Relaxed structures: Pm-3m PrCd(100) on Pbam PbZrO3(001)

9 cells of PrCd(100) on 2 of PbZrO3(001), with [001] along [100]; the film is strained by +2.2% and +1.8% in the plane and −4.2% along its normal. The learned potential PET-MAD placed the film on the substrate, for up to three pairs of terminations. DFT then relaxed up to 6 Å on each side of the interface, with the rest of the substrate held and the rest of the film rigid, and the same atoms of each slab alone.

The interface (27 Cd, 144 O, 48 Pb, 27 Pr and 48 Zr atoms), relaxed in r2SCAN+rVV10:
294
Lattice="11.761 0 0 0 11.8044 0 0 0 48" pbc="T T F"
Pb 0.816 1.592 6.715
Pb 6.697 1.592 6.715
Pb 3.758 4.315 6.714
Pb 9.639 4.315 6.714
O 4.185 7.847 7.019
O 10.066 7.847 7.019
O 1.24 9.854 7.018
O 7.12 9.854 7.018
Pb 1.85 7.668 7.057
Pb 7.73 7.668 7.057
Pb 4.792 10.034 7.051
Pb 10.672 10.034 7.051
O 4.606 2.264 7.181
O 10.486 2.264 7.181
O 1.671 3.641 7.18
O 7.551 3.641 7.18
O 0.28 0.316 8.607
O 6.161 0.316 8.607
O 3.228 5.578 8.613
O 9.108 5.578 8.613
O 0.258 6.092 8.849
O 6.138 6.092 8.849
O 3.192 11.617 8.845
O 9.073 11.617 8.845
Zr 4.489 7.271 8.984
Zr 10.369 7.271 8.984
Zr 1.544 10.436 8.983
Zr 7.425 10.436 8.983
Zr 4.364 1.495 9.118
Zr 10.244 1.495 9.118
Zr 1.427 4.406 9.117
Zr 7.307 4.406 9.117
O 2.529 8.52 9.123
O 8.41 8.52 9.123
O 5.467 9.186 9.122
O 11.347 9.186 9.122
O 2.973 2.888 9.624
O 8.853 2.888 9.624
O 0.034 3.013 9.622
O 5.915 3.013 9.622
O 4.12 7.146 11.048
O 10.001 7.146 11.048
O 1.182 10.557 11.046
O 7.062 10.557 11.046
O 4.71 1.018 11.127
O 10.591 1.018 11.127
Pb 1.242 1.542 11.105
Pb 7.123 1.542 11.105
Pb 4.179 4.365 11.105
Pb 10.06 4.365 11.105
O 1.774 4.884 11.128
O 7.654 4.884 11.128
Pb 1.685 7.46 11.116
Pb 7.566 7.46 11.116
Pb 4.629 10.252 11.118
Pb 10.509 10.252 11.118
O 0.182 2.816 12.889
O 6.062 2.816 12.889
O 3.122 3.086 12.889
O 9.002 3.086 12.889
O 2.759 8.718 12.889
O 8.639 8.718 12.889
O 5.699 8.989 12.889
O 11.579 8.989 12.889
Zr 4.36 1.469 13.154
Zr 10.241 1.469 13.154
Zr 1.42 4.433 13.154
Zr 7.301 4.433 13.154
Zr 4.46 7.371 13.154
Zr 10.341 7.371 13.154
Zr 1.52 10.335 13.154
Zr 7.401 10.335 13.154
O 2.94 0 13.335
O 8.821 0 13.335
O 0 5.902 13.335
O 5.88 5.902 13.335
O 0 0 13.542
O 5.88 0 13.542
O 2.94 5.902 13.542
O 8.821 5.902 13.542
Pb 1.189 1.45 15.2
Pb 7.069 1.45 15.2
O 4.562 1.858 15.2
O 10.443 1.858 15.2
O 1.622 4.045 15.2
O 7.502 4.045 15.2
Pb 4.129 4.452 15.2
Pb 10.009 4.452 15.2
Pb 1.752 7.352 15.2
Pb 7.632 7.352 15.2
O 4.259 7.76 15.2
O 10.139 7.76 15.2
O 1.319 9.947 15.2
O 7.199 9.947 15.2
Pb 4.692 10.354 15.2
Pb 10.572 10.354 15.2
O 0 0 16.857
O 5.88 0 16.857
O 2.94 5.902 16.857
O 8.821 5.902 16.857
O 2.94 0 17.064
O 8.821 0 17.064
O 0 5.902 17.064
O 5.88 5.902 17.064
Zr 4.36 1.469 17.245
Zr 10.241 1.469 17.245
Zr 1.42 4.433 17.245
Zr 7.301 4.433 17.245
Zr 4.46 7.371 17.245
Zr 10.341 7.371 17.245
Zr 1.52 10.335 17.245
Zr 7.401 10.335 17.245
O 0.182 2.816 17.51
O 6.062 2.816 17.51
O 3.122 3.086 17.51
O 9.002 3.086 17.51
O 2.759 8.718 17.51
O 8.639 8.718 17.51
O 5.699 8.989 17.51
O 11.579 8.989 17.51
O 4.705 1.11 19.296
O 10.585 1.11 19.296
Pb 1.231 1.52 19.296
Pb 7.112 1.52 19.296
Pb 4.172 4.382 19.296
Pb 10.052 4.382 19.296
O 1.764 4.792 19.296
O 7.645 4.792 19.296
O 4.116 7.013 19.296
O 9.997 7.013 19.296
Pb 1.709 7.422 19.296
Pb 7.589 7.422 19.296
Pb 4.649 10.284 19.296
Pb 10.53 10.284 19.296
O 1.176 10.694 19.296
O 7.056 10.694 19.296
O 0.182 2.816 21.082
O 6.062 2.816 21.082
O 3.122 3.086 21.082
O 9.002 3.086 21.082
O 2.759 8.718 21.082
O 8.639 8.718 21.082
O 5.699 8.989 21.082
O 11.579 8.989 21.082
Zr 4.36 1.469 21.347
Zr 10.241 1.469 21.347
Zr 1.42 4.433 21.347
Zr 7.301 4.433 21.347
Zr 4.46 7.371 21.347
Zr 10.341 7.371 21.347
Zr 1.52 10.335 21.347
Zr 7.401 10.335 21.347
O 2.94 0 21.528
O 8.821 0 21.528
O 0 5.902 21.528
O 5.88 5.902 21.528
O 0 0 21.735
O 5.88 0 21.735
O 2.94 5.902 21.735
O 8.821 5.902 21.735
Pb 1.189 1.45 23.392
Pb 7.069 1.45 23.392
O 4.562 1.858 23.392
O 10.443 1.858 23.392
O 1.622 4.045 23.392
O 7.502 4.045 23.392
Pb 4.129 4.452 23.392
Pb 10.009 4.452 23.392
Pb 1.752 7.352 23.392
Pb 7.632 7.352 23.392
O 4.259 7.76 23.392
O 10.139 7.76 23.392
O 1.319 9.947 23.392
O 7.199 9.947 23.392
Pb 4.692 10.354 23.392
Pb 10.572 10.354 23.392
O 0 0 25.05
O 5.88 0 25.05
O 2.94 5.902 25.05
O 8.821 5.902 25.05
O 0.182 6.139 25.231
O 8.998 11.574 25.208
O 6.061 6.132 25.268
O 3.123 11.579 25.281
Zr 1.4 4.475 25.442
Zr 4.448 7.365 25.409
Zr 10.312 7.357 25.41
Zr 1.498 10.348 25.404
Zr 7.382 10.353 25.416
Zr 10.223 1.424 25.458
Zr 4.37 1.451 25.466
Zr 7.314 4.452 25.479
O 2.605 8.61 25.589
O 8.464 8.6 25.571
O 5.543 9.11 25.587
O 11.417 9.097 25.592
O 0.084 2.872 25.689
O 5.974 2.877 25.711
O 3.018 3.019 25.708
O 8.903 3.013 25.713
Pb 1.677 7.351 27.32
Pb 7.478 7.366 27.3
Pb 10.484 10.297 27.34
Pb 4.56 10.36 27.302
O 4.665 0.988 27.51
O 10.512 0.969 27.505
Pb 1.351 1.738 27.451
Pb 7.258 1.684 27.461
Pb 4.221 4.232 27.459
Pb 10.284 4.181 27.488
O 1.76 4.918 27.485
O 7.523 4.932 27.517
O 4.123 7.433 27.545
O 9.931 7.423 27.525
O 1.139 10.348 27.519
O 7.064 10.257 27.577
Zr 4.436 1.687 29.491
Zr 10.34 1.691 29.469
Zr 1.47 4.22 29.5
Zr 7.419 4.217 29.476
Zr 4.509 7.339 29.522
Zr 10.302 7.282 29.488
Zr 1.538 10.426 29.49
Zr 7.401 10.364 29.543
O 2.98 8.945 29.729
O 11.723 8.862 29.659
O 3.049 5.783 29.828
O 11.727 5.789 29.755
O 2.966 0.092 29.903
O 5.941 0.064 29.931
O 5.937 5.87 29.947
O 8.805 8.819 29.866
O 5.903 8.857 29.94
O 0.061 0.121 29.97
O 8.847 0.058 29.97
O 8.862 5.794 29.961
O 2.915 2.941 30.41
O 8.812 2.893 30.44
O 5.858 2.998 30.377
O 11.73 2.913 30.468
Pr 1.528 7.369 31.092
Pr 10.388 10.332 31.254
Pr 7.417 7.324 31.428
Pr 4.437 10.393 31.37
Pr 4.41 4.543 31.522
Pr 1.559 1.386 31.606
Pr 7.283 1.375 31.55
Pr 10.279 4.492 31.606
Cd 10.539 7.558 32.883
Cd 4.178 7.666 33.035
Cd 7.532 10.035 33.133
Cd 1.2 4.928 33.26
Cd 4.311 1.332 33.511
Cd 7.554 4.709 33.626
Pr 1.221 9.517 33.697
Cd 11.209 0.942 33.878
Cd 8.011 0.997 34.495
Cd 3.973 5.049 34.48
Pr 9.867 10.512 35.499
Pr 5.629 10.824 35.471
Pr 1.924 2.981 35.632
Pr 9.916 3.225 35.611
Pr 6.059 7.141 35.582
Pr 1.898 7.085 35.661
Pr 5.927 3.02 35.849
Pr 9.761 6.89 35.757
Pr 2.032 11.307 35.828
Cd 0.023 1.13 37.546
Cd 3.943 1.13 37.546
Cd 7.863 1.13 37.546
Cd 0.023 5.064 37.546
Cd 3.943 5.064 37.546
Cd 7.863 5.064 37.546
Cd 0.023 8.999 37.546
Cd 3.943 8.999 37.546
Cd 7.863 8.999 37.546
Pr 1.98 3.088 39.488
Pr 5.9 3.088 39.488
Pr 9.82 3.088 39.488
Pr 1.98 7.023 39.488
Pr 5.9 7.023 39.488
Pr 9.82 7.023 39.488
Pr 1.98 10.958 39.488
Pr 5.9 10.958 39.488
Pr 9.82 10.958 39.488
Cd 0.022 1.12 41.284
Cd 3.943 1.12 41.284
Cd 7.863 1.12 41.284
Cd 0.022 5.054 41.284
Cd 3.943 5.054 41.284
Cd 7.863 5.054 41.284
Cd 0.022 8.989 41.284
Cd 3.943 8.989 41.284
Cd 7.863 8.989 41.284

The strained slab of Pm-3m PrCd(100) alone (27 Cd and 27 Pr atoms), relaxed in r2SCAN+rVV10:
54
Lattice="11.761 0 0 0 11.8044 0 0 0 22.4" pbc="T T F"
Pr 1.587 2.81 6.713
Pr 5.509 2.81 6.716
Pr 9.43 2.81 6.716
Pr 1.588 6.744 6.712
Pr 5.508 6.744 6.713
Pr 9.431 6.744 6.714
Pr 1.588 10.681 6.714
Pr 5.508 10.681 6.715
Pr 9.431 10.681 6.716
Cd 3.547 0.844 8.423
Cd 7.469 0.843 8.423
Cd 11.391 0.843 8.426
Cd 3.546 4.778 8.421
Cd 7.469 4.779 8.421
Cd 11.392 4.778 8.424
Cd 3.547 8.711 8.419
Cd 7.469 8.711 8.417
Cd 11.391 8.711 8.421
Pr 1.589 2.811 10.304
Pr 5.508 2.811 10.302
Pr 9.429 2.811 10.302
Pr 1.589 6.745 10.304
Pr 5.508 6.745 10.302
Pr 9.429 6.745 10.303
Pr 1.589 10.679 10.303
Pr 5.508 10.678 10.302
Pr 9.429 10.679 10.302
Cd 3.548 0.844 12.145
Cd 7.468 0.844 12.145
Cd 11.389 0.844 12.145
Cd 3.548 4.778 12.145
Cd 7.468 4.778 12.145
Cd 11.389 4.778 12.145
Cd 3.548 8.713 12.145
Cd 7.468 8.713 12.145
Cd 11.389 8.713 12.145
Pr 1.585 2.802 14.087
Pr 5.505 2.802 14.087
Pr 9.425 2.802 14.087
Pr 1.585 6.737 14.087
Pr 5.505 6.737 14.087
Pr 9.425 6.737 14.087
Pr 1.585 10.672 14.087
Pr 5.505 10.672 14.087
Pr 9.425 10.672 14.087
Cd 3.548 0.834 15.883
Cd 7.468 0.834 15.883
Cd 11.388 0.834 15.883
Cd 3.548 4.768 15.883
Cd 7.468 4.768 15.883
Cd 11.388 4.768 15.883
Cd 3.548 8.703 15.883
Cd 7.468 8.703 15.883
Cd 11.388 8.703 15.883

The interface (27 Cd, 144 O, 48 Pb, 27 Pr and 48 Zr atoms), relaxed in r2SCAN+rVV10:
294
Lattice="11.761 0 0 0 11.8044 0 0 0 48" pbc="T T F"
Pb 1.123 1.361 6.793
Pb 7.004 1.361 6.793
Pb 4.069 4.543 6.801
Pb 9.95 4.543 6.801
Pb 1.805 7.257 6.808
Pb 7.685 7.257 6.808
Pb 4.75 10.448 6.807
Pb 10.63 10.448 6.807
O 4.814 0.945 6.931
O 10.695 0.945 6.931
O 1.878 4.953 6.932
O 7.758 4.953 6.932
O 3.997 6.843 6.934
O 9.878 6.843 6.934
O 1.06 10.867 6.933
O 6.94 10.867 6.933
O 0.334 2.697 8.613
O 6.214 2.697 8.613
O 3.272 3.201 8.611
O 9.153 3.201 8.611
O 2.614 8.608 8.613
O 8.494 8.608 8.613
O 5.556 9.095 8.608
O 11.436 9.095 8.608
Zr 4.384 1.483 8.898
Zr 10.265 1.483 8.898
Zr 1.443 4.419 8.899
Zr 7.323 4.419 8.899
Zr 4.435 7.383 8.897
Zr 10.315 7.383 8.897
Zr 1.496 10.324 8.898
Zr 7.376 10.324 8.898
O 5.875 5.896 8.966
O 11.756 5.896 8.966
O 2.944 11.802 8.969
O 8.825 11.802 8.969
O 2.935 5.903 9.436
O 8.816 5.903 9.436
O 5.878 11.8 9.438
O 11.758 11.8 9.438
Pb 1.174 1.439 10.973
Pb 7.054 1.439 10.973
O 4.551 1.85 10.961
O 10.432 1.85 10.961
O 1.608 4.05 10.961
O 7.488 4.05 10.961
Pb 4.113 4.468 10.973
Pb 9.993 4.468 10.973
Pb 1.763 7.347 10.975
Pb 7.644 7.347 10.975
O 4.275 7.749 10.96
O 10.155 7.749 10.96
O 1.337 9.956 10.961
O 7.217 9.956 10.961
Pb 4.701 10.369 10.975
Pb 10.581 10.369 10.975
O 0 0 12.625
O 5.88 0 12.625
O 2.94 5.902 12.625
O 8.821 5.902 12.625
O 2.94 0 12.832
O 8.821 0 12.832
O 0 5.902 12.832
O 5.88 5.902 12.832
Zr 4.36 1.469 13.012
Zr 10.241 1.469 13.012
Zr 1.42 4.433 13.012
Zr 7.301 4.433 13.012
Zr 4.46 7.371 13.012
Zr 10.341 7.371 13.012
Zr 1.52 10.335 13.012
Zr 7.401 10.335 13.012
O 0.182 2.816 13.277
O 6.062 2.816 13.277
O 3.122 3.086 13.277
O 9.002 3.086 13.277
O 2.759 8.718 13.277
O 8.639 8.718 13.277
O 5.699 8.989 13.277
O 11.579 8.989 13.277
O 4.705 1.11 15.063
O 10.585 1.11 15.063
Pb 1.231 1.52 15.063
Pb 7.112 1.52 15.063
Pb 4.172 4.382 15.063
Pb 10.052 4.382 15.063
O 1.764 4.792 15.063
O 7.645 4.792 15.063
O 4.116 7.013 15.063
O 9.997 7.013 15.063
Pb 1.709 7.422 15.063
Pb 7.589 7.422 15.063
Pb 4.649 10.284 15.063
Pb 10.53 10.284 15.063
O 1.176 10.694 15.063
O 7.056 10.694 15.063
O 0.182 2.816 16.849
O 6.062 2.816 16.849
O 3.122 3.086 16.849
O 9.002 3.086 16.849
O 2.759 8.718 16.849
O 8.639 8.718 16.849
O 5.699 8.989 16.849
O 11.579 8.989 16.849
Zr 4.36 1.469 17.115
Zr 10.241 1.469 17.115
Zr 1.42 4.433 17.115
Zr 7.301 4.433 17.115
Zr 4.46 7.371 17.115
Zr 10.341 7.371 17.115
Zr 1.52 10.335 17.115
Zr 7.401 10.335 17.115
O 2.94 0 17.295
O 8.821 0 17.295
O 0 5.902 17.295
O 5.88 5.902 17.295
O 0 0 17.502
O 5.88 0 17.502
O 2.94 5.902 17.502
O 8.821 5.902 17.502
Pb 1.189 1.45 19.16
Pb 7.069 1.45 19.16
O 4.562 1.858 19.16
O 10.443 1.858 19.16
O 1.622 4.045 19.16
O 7.502 4.045 19.16
Pb 4.129 4.452 19.16
Pb 10.009 4.452 19.16
Pb 1.752 7.352 19.16
Pb 7.632 7.352 19.16
O 4.259 7.76 19.16
O 10.139 7.76 19.16
O 1.319 9.947 19.16
O 7.199 9.947 19.16
Pb 4.692 10.354 19.16
Pb 10.572 10.354 19.16
O 0 0 20.818
O 5.88 0 20.818
O 2.94 5.902 20.818
O 8.821 5.902 20.818
O 2.94 0 21.025
O 8.821 0 21.025
O 0 5.902 21.025
O 5.88 5.902 21.025
Zr 4.36 1.469 21.205
Zr 10.241 1.469 21.205
Zr 1.42 4.433 21.205
Zr 7.301 4.433 21.205
Zr 4.46 7.371 21.205
Zr 10.341 7.371 21.205
Zr 1.52 10.335 21.205
Zr 7.401 10.335 21.205
O 0.182 2.816 21.47
O 6.062 2.816 21.47
O 3.122 3.086 21.47
O 9.002 3.086 21.47
O 2.759 8.718 21.47
O 8.639 8.718 21.47
O 5.699 8.989 21.47
O 11.579 8.989 21.47
O 4.705 1.11 23.256
O 10.585 1.11 23.256
Pb 1.231 1.52 23.256
Pb 7.112 1.52 23.256
Pb 4.172 4.382 23.256
Pb 10.052 4.382 23.256
O 1.764 4.792 23.256
O 7.645 4.792 23.256
O 4.116 7.013 23.256
O 9.997 7.013 23.256
Pb 1.709 7.422 23.256
Pb 7.589 7.422 23.256
Pb 4.649 10.284 23.256
Pb 10.53 10.284 23.256
O 1.176 10.694 23.256
O 7.056 10.694 23.256
O 0.111 2.879 25.02
O 5.798 8.878 24.959
O 3.207 3.197 25.121
O 9.075 3.177 25.129
O 2.628 8.598 25.086
O 8.607 8.709 25.109
O 11.517 9.022 25.119
O 6.13 2.75 25.204
O 2.698 0.278 25.282
Zr 10.295 1.42 25.335
Zr 4.335 1.462 25.299
Zr 1.396 4.441 25.286
Zr 7.289 4.475 25.281
Zr 4.442 7.391 25.317
Zr 10.334 7.367 25.276
Zr 7.328 10.362 25.329
O 8.683 0.126 25.371
Zr 1.556 10.358 25.396
O 5.829 5.855 25.453
O 11.736 5.913 25.481
O 2.937 5.89 25.559
O 8.777 5.935 25.669
O 5.778 11.761 25.661
O 11.711 11.772 25.731
Pb 9.96 4.293 27.134
Pb 7.027 1.501 27.165
Pb 4.07 4.407 27.163
Pb 1.752 7.428 27.242
Pb 7.656 7.497 27.204
Pb 10.54 10.197 27.261
Pb 1.693 1.217 27.412
O 4.361 1.733 27.381
O 10.075 1.809 27.395
O 7.56 4.069 27.357
O 1.67 4.326 27.378
O 4.221 7.368 27.419
O 10.042 7.721 27.379
O 1.055 9.822 27.379
O 7.538 10.043 27.385
Pb 4.238 10.485 27.453
Zr 7.1 10.313 29.338
Zr 10.132 1.455 29.389
Zr 1.344 4.392 29.381
Zr 7.191 4.36 29.396
O 8.703 5.927 29.437
Zr 4.442 7.389 29.441
Zr 1.614 10.411 29.449
Zr 4.31 1.079 29.493
Zr 10.279 7.446 29.47
O 2.87 8.753 29.514
O 11.69 0.063 29.596
O 5.808 2.815 29.611
O 2.9 5.812 29.573
O 2.758 2.77 29.652
O 5.779 5.795 29.705
O 11.701 5.922 29.674
O 11.7 8.918 29.669
O 8.708 11.787 29.744
O 8.703 2.928 29.809
O 11.609 2.975 29.777
O 6.013 8.646 29.822
O 8.746 8.919 29.82
O 5.975 0.022 30.127
O 2.812 0 30.375
Pr 4.227 4.194 31.095
Pr 10.128 4.46 31.207
Pr 1.548 7.412 31.157
Pr 10.313 10.396 31.156
Pr 1.289 1.548 31.302
Pr 7.421 7.308 31.29
Pr 7.265 1.515 31.353
Cd 10.412 7.435 32.647
Cd 7.014 4.455 32.731
Cd 4.553 6.659 32.985
Cd 1.427 10.207 33.046
Cd 4.482 1.448 33.16
Cd 5.232 9.547 33.516
Pr 1.22 5.007 33.733
Pr 9.759 1.653 33.847
Cd 8.76 9.633 33.794
Cd 9.291 5.328 34.179
Cd 1.373 1.663 34.334
Pr 3.59 3.727 35.387
Pr 7.007 7.415 35.38
Pr 7.03 11.581 35.428
Pr 3.1 7.688 35.503
Pr 11.127 11.213 35.524
Pr 3.321 11.379 35.631
Pr 7.111 3.522 35.681
Pr 11.069 7.586 35.661
Pr 11.162 3.542 35.868
Cd 1.288 1.607 37.434
Cd 5.209 1.607 37.434
Cd 9.129 1.607 37.434
Cd 1.288 5.541 37.434
Cd 5.209 5.541 37.434
Cd 9.129 5.541 37.434
Cd 1.288 9.476 37.434
Cd 5.209 9.476 37.434
Cd 9.129 9.476 37.434
Pr 3.245 3.565 39.376
Pr 7.166 3.565 39.376
Pr 11.086 3.565 39.376
Pr 3.245 7.5 39.376
Pr 7.166 7.5 39.376
Pr 11.086 7.5 39.376
Pr 3.245 11.435 39.376
Pr 7.166 11.435 39.376
Pr 11.086 11.435 39.376
Cd 1.288 1.597 41.172
Cd 5.208 1.597 41.172
Cd 9.129 1.597 41.172
Cd 1.288 5.531 41.172
Cd 5.208 5.531 41.172
Cd 9.129 5.531 41.172
Cd 1.288 9.466 41.172
Cd 5.208 9.466 41.172
Cd 9.129 9.466 41.172

The interface (27 Cd, 144 O, 48 Pb, 27 Pr and 48 Zr atoms), relaxed in r2SCAN+rVV10:
294
Lattice="11.761 0 0 0 11.8044 0 0 0 48" pbc="T T F"
Pb 0.816 1.592 6.858
Pb 6.697 1.592 6.858
Pb 3.758 4.315 6.857
Pb 9.639 4.315 6.857
Pb 1.85 7.668 7.2
Pb 7.73 7.668 7.2
O 4.185 7.847 7.162
O 10.066 7.847 7.162
O 1.24 9.854 7.161
O 7.12 9.854 7.161
Pb 4.792 10.034 7.194
Pb 10.672 10.034 7.194
O 4.606 2.264 7.324
O 10.486 2.264 7.324
O 1.671 3.641 7.324
O 7.551 3.641 7.324
O 0.28 0.316 8.751
O 6.161 0.316 8.751
O 3.228 5.578 8.756
O 9.108 5.578 8.756
O 0.258 6.092 8.992
O 6.138 6.092 8.992
O 3.192 11.617 8.989
O 9.073 11.617 8.989
Zr 4.489 7.271 9.127
Zr 10.369 7.271 9.127
Zr 1.544 10.436 9.126
Zr 7.425 10.436 9.126
Zr 4.364 1.495 9.261
Zr 10.244 1.495 9.261
Zr 1.427 4.406 9.261
Zr 7.307 4.406 9.261
O 2.529 8.52 9.267
O 8.41 8.52 9.267
O 5.467 9.186 9.266
O 11.347 9.186 9.266
O 2.973 2.888 9.768
O 8.853 2.888 9.768
O 0.034 3.013 9.765
O 5.915 3.013 9.765
Pb 1.242 1.542 11.248
Pb 7.123 1.542 11.248
Pb 4.179 4.365 11.249
Pb 10.06 4.365 11.249
O 4.12 7.146 11.191
O 10.001 7.146 11.191
O 1.182 10.557 11.19
O 7.062 10.557 11.19
O 4.71 1.018 11.27
O 10.591 1.018 11.27
O 1.774 4.884 11.271
O 7.654 4.884 11.271
Pb 1.685 7.46 11.259
Pb 7.566 7.46 11.259
Pb 4.629 10.252 11.261
Pb 10.509 10.252 11.261
O 0.182 2.816 13.032
O 6.062 2.816 13.032
O 3.122 3.086 13.032
O 9.002 3.086 13.032
O 2.759 8.718 13.032
O 8.639 8.718 13.032
O 5.699 8.989 13.032
O 11.579 8.989 13.032
Zr 4.36 1.469 13.297
Zr 10.241 1.469 13.297
Zr 1.42 4.433 13.297
Zr 7.301 4.433 13.297
Zr 4.46 7.371 13.297
Zr 10.341 7.371 13.297
Zr 1.52 10.335 13.297
Zr 7.401 10.335 13.297
O 2.94 0 13.478
O 8.821 0 13.478
O 0 5.902 13.478
O 5.88 5.902 13.478
O 0 0 13.685
O 5.88 0 13.685
O 2.94 5.902 13.685
O 8.821 5.902 13.685
Pb 1.189 1.45 15.343
Pb 7.069 1.45 15.343
O 4.562 1.858 15.343
O 10.443 1.858 15.343
O 1.622 4.045 15.343
O 7.502 4.045 15.343
Pb 4.129 4.452 15.343
Pb 10.009 4.452 15.343
Pb 1.752 7.352 15.343
Pb 7.632 7.352 15.343
O 4.259 7.76 15.343
O 10.139 7.76 15.343
O 1.319 9.947 15.343
O 7.199 9.947 15.343
Pb 4.692 10.354 15.343
Pb 10.572 10.354 15.343
O 0 0 17.001
O 5.88 0 17.001
O 2.94 5.902 17.001
O 8.821 5.902 17.001
O 2.94 0 17.208
O 8.821 0 17.208
O 0 5.902 17.208
O 5.88 5.902 17.208
Zr 4.36 1.469 17.388
Zr 10.241 1.469 17.388
Zr 1.42 4.433 17.388
Zr 7.301 4.433 17.388
Zr 4.46 7.371 17.388
Zr 10.341 7.371 17.388
Zr 1.52 10.335 17.388
Zr 7.401 10.335 17.388
O 0.182 2.816 17.653
O 6.062 2.816 17.653
O 3.122 3.086 17.653
O 9.002 3.086 17.653
O 2.759 8.718 17.653
O 8.639 8.718 17.653
O 5.699 8.989 17.653
O 11.579 8.989 17.653
O 4.705 1.11 19.439
O 10.585 1.11 19.439
Pb 1.231 1.52 19.439
Pb 7.112 1.52 19.439
Pb 4.172 4.382 19.439
Pb 10.052 4.382 19.439
O 1.764 4.792 19.439
O 7.645 4.792 19.439
O 4.116 7.013 19.439
O 9.997 7.013 19.439
Pb 1.709 7.422 19.439
Pb 7.589 7.422 19.439
Pb 4.649 10.284 19.439
Pb 10.53 10.284 19.439
O 1.176 10.694 19.439
O 7.056 10.694 19.439
O 0.182 2.816 21.225
O 6.062 2.816 21.225
O 3.122 3.086 21.225
O 9.002 3.086 21.225
O 2.759 8.718 21.225
O 8.639 8.718 21.225
O 5.699 8.989 21.225
O 11.579 8.989 21.225
Zr 4.36 1.469 21.491
Zr 10.241 1.469 21.491
Zr 1.42 4.433 21.491
Zr 7.301 4.433 21.491
Zr 4.46 7.371 21.491
Zr 10.341 7.371 21.491
Zr 1.52 10.335 21.491
Zr 7.401 10.335 21.491
O 2.94 0 21.671
O 8.821 0 21.671
O 0 5.902 21.671
O 5.88 5.902 21.671
O 0 0 21.878
O 5.88 0 21.878
O 2.94 5.902 21.878
O 8.821 5.902 21.878
Pb 1.189 1.45 23.536
Pb 7.069 1.45 23.536
O 4.562 1.858 23.536
O 10.443 1.858 23.536
O 1.622 4.045 23.536
O 7.502 4.045 23.536
Pb 4.129 4.452 23.536
Pb 10.009 4.452 23.536
Pb 1.752 7.352 23.536
Pb 7.632 7.352 23.536
O 4.259 7.76 23.536
O 10.139 7.76 23.536
O 1.319 9.947 23.536
O 7.199 9.947 23.536
Pb 4.692 10.354 23.536
Pb 10.572 10.354 23.536
O 0 0 25.194
O 5.88 0 25.194
O 2.94 5.902 25.194
O 8.821 5.902 25.194
O 8.819 0.002 25.353
O 0.03 5.925 25.364
O 5.854 5.886 25.361
O 2.943 11.8 25.389
Zr 4.354 1.454 25.586
Zr 10.254 1.454 25.568
Zr 1.436 4.426 25.579
Zr 7.295 4.452 25.571
Zr 4.444 7.379 25.576
Zr 10.348 7.357 25.57
Zr 7.394 10.349 25.564
Zr 1.522 10.351 25.587
O 0.086 2.923 25.833
O 3.11 3.087 25.847
O 2.764 8.713 25.842
O 5.78 8.896 25.835
O 6.008 2.872 25.905
O 8.935 3.055 25.87
O 8.697 8.743 25.863
O 11.628 8.937 25.898
Pb 10.219 4.195 27.521
Pb 7.429 7.601 27.52
O 10.503 1.245 27.617
Pb 4.321 4.211 27.591
O 7.495 4.911 27.637
O 10.145 6.899 27.638
Pb 1.563 7.594 27.582
O 7.128 10.562 27.615
O 4.575 1.216 27.667
Pb 7.16 1.573 27.71
O 1.733 4.905 27.659
O 4.134 6.901 27.651
Pb 10.5 10.239 27.746
O 1.306 10.559 27.672
Pb 4.579 10.439 27.926
Pb 1.332 1.38 27.979
O 8.86 3.034 29.191
O 8.767 8.756 29.204
O 6.009 2.918 29.338
O 5.835 8.759 29.348
O 0.044 3.043 29.361
O 3.028 3.024 29.444
O 2.843 8.762 29.445
O 11.616 8.886 29.386
Zr 10.161 1.486 29.587
Zr 1.482 4.476 29.573
Zr 7.369 4.554 29.582
Zr 10.256 7.227 29.584
Zr 4.408 7.347 29.558
Zr 7.483 10.322 29.588
O 2.944 0.003 29.672
O 0.04 0.103 29.723
O 5.855 11.703 29.738
O 8.834 11.792 29.685
Zr 4.479 1.452 29.758
Zr 1.441 10.352 29.756
O 5.743 5.806 30.087
O 0.116 5.987 30.115
O 8.815 5.894 30.333
O 2.926 5.879 30.685
Cd 6.466 8.452 31.939
Cd 10.984 8.97 31.903
Cd 2.702 2.939 32.009
Cd 6.752 2.901 32.009
Cd 11.22 3.305 31.956
Cd 3.167 8.813 32.023
Cd 11.409 0.086 32.212
Cd 6.305 11.742 32.244
Pr 4.768 5.574 32.349
Pr 1.085 6.202 32.393
Cd 2.973 11.78 32.411
Pr 8.814 5.86 32.812
Pr 8.729 9.828 33.848
Pr 8.98 1.889 33.864
Pr 1.068 9.819 34.147
Pr 4.821 1.966 34.153
Pr 0.969 2.099 34.303
Pr 4.954 9.661 34.276
Cd 2.99 4.434 35.299
Cd 10.672 4.441 35.295
Cd 2.903 7.349 35.308
Cd 7.001 7.318 35.305
Cd 6.953 4.215 35.396
Cd 10.735 7.527 35.413
Cd 6.925 0.008 35.807
Cd 10.747 11.737 35.828
Cd 2.961 11.772 35.898
Pr 0.996 1.938 37.52
Pr 4.916 1.938 37.52
Pr 8.836 1.938 37.52
Pr 0.996 5.873 37.52
Pr 4.916 5.873 37.52
Pr 8.836 5.873 37.52
Pr 0.996 9.808 37.52
Pr 4.916 9.808 37.52
Pr 8.836 9.808 37.52
Cd 2.958 3.9 39.498
Cd 6.878 3.9 39.498
Cd 10.799 3.9 39.498
Cd 2.958 7.835 39.498
Cd 6.878 7.835 39.498
Cd 10.799 7.835 39.498
Cd 2.958 11.77 39.498
Cd 6.878 11.77 39.498
Cd 10.799 11.77 39.498
Pr 0.997 1.93 41.205
Pr 4.917 1.93 41.205
Pr 8.837 1.93 41.205
Pr 0.997 5.864 41.205
Pr 4.917 5.864 41.205
Pr 8.837 5.864 41.205
Pr 0.997 9.799 41.205
Pr 4.917 9.799 41.205
Pr 8.837 9.799 41.205
